Relaxed point defects in SiN (P63/mmc)

Each is one defect in a periodic cell, named by the atoms that it adds and removes. Nearby atoms may have rearranged, and its site needn't be the most stable one. Unless it was free, the lattice is the bulk crystal's, which may come from another functional.

One N vacancy (N47Si48, net moment 1 μB), relaxed in r2SCAN:
95
Lattice="-8.6584 -4.9989 0 8.6584 -4.9989 0 0 0 13.3251" pbc="T T T"
N -2.886 -6.665 1.591
N 0 -6.664 1.585
N 2.886 -6.665 1.591
N -7.214 -4.166 1.585
N -4.329 -4.166 1.591
N -1.443 -4.166 1.591
N 1.443 -4.166 1.591
N 4.329 -4.166 1.591
N 7.214 -4.166 1.585
N -2.886 -1.666 1.591
N 0 -1.666 1.591
N 2.886 -1.666 1.591
Si 0 -8.332 2.116
Si -4.329 -5.832 2.128
Si -1.443 -5.832 2.128
Si 1.443 -5.832 2.128
Si 4.329 -5.832 2.128
Si -5.773 -3.333 2.128
Si -2.886 -3.333 2.128
Si 0 -3.333 2.128
Si 2.886 -3.333 2.128
Si 5.773 -3.333 2.128
Si -1.443 -0.833 2.128
Si 1.443 -0.833 2.128
Si 0 -8.332 4.535
Si -4.33 -5.832 4.551
Si -1.443 -5.833 4.552
Si 1.443 -5.833 4.552
Si 4.33 -5.832 4.551
Si -5.773 -3.333 4.552
Si -2.886 -3.333 4.552
Si 0 -3.333 4.551
Si 2.886 -3.333 4.552
Si 5.773 -3.333 4.552
Si -1.443 -0.832 4.552
Si 1.443 -0.832 4.552
N -1.439 -9.162 5.091
N 1.439 -9.162 5.091
N -2.886 -6.665 5.088
N 0 -6.671 5.091
N 2.886 -6.665 5.088
N -4.33 -4.165 5.088
N -1.443 -4.167 5.088
N 1.443 -4.167 5.088
N 4.33 -4.165 5.088
N -2.885 -1.666 5.088
N 0 -1.666 5.088
N 2.885 -1.666 5.088
N -7.215 -5.81 8.248
N -4.318 -5.839 8.23
N -1.423 -5.843 8.248
N 1.423 -5.843 8.248
N 4.318 -5.839 8.23
N 7.215 -5.81 8.248
N -5.791 -3.344 8.248
N -2.886 -3.333 8.222
N 0 -3.319 8.23
N 2.886 -3.333 8.222
N 5.791 -3.344 8.248
Si -1.378 -9.127 8.821
Si 1.378 -9.127 8.821
Si -5.77 -6.66 8.757
Si -2.87 -6.674 8.773
Si 0 -6.74 8.821
Si 2.87 -6.674 8.773
Si 5.77 -6.66 8.757
Si -4.333 -4.17 8.757
Si -1.437 -4.167 8.757
Si 1.437 -4.167 8.757
Si 4.333 -4.17 8.757
Si 0 -1.648 8.773
Si -1.43 -9.157 11.245
Si 1.43 -9.157 11.245
Si -5.77 -6.665 11.177
Si -2.889 -6.664 11.181
Si 0 -6.68 11.245
Si 2.889 -6.664 11.181
Si 5.77 -6.665 11.177
Si -4.329 -4.168 11.177
Si -1.442 -4.164 11.177
Si 1.442 -4.164 11.177
Si 4.329 -4.168 11.177
Si 0 -1.67 11.181
N -4.33 -5.832 11.727
N -1.444 -5.833 11.728
N 1.444 -5.833 11.728
N 4.33 -5.832 11.727
N -5.773 -3.332 11.728
N -2.886 -3.333 11.721
N 0 -3.334 11.727
N 2.886 -3.333 11.721
N 5.773 -3.332 11.728
N -1.442 -0.833 11.728
N 1.442 -0.833 11.728
N 0 -8.332 11.812
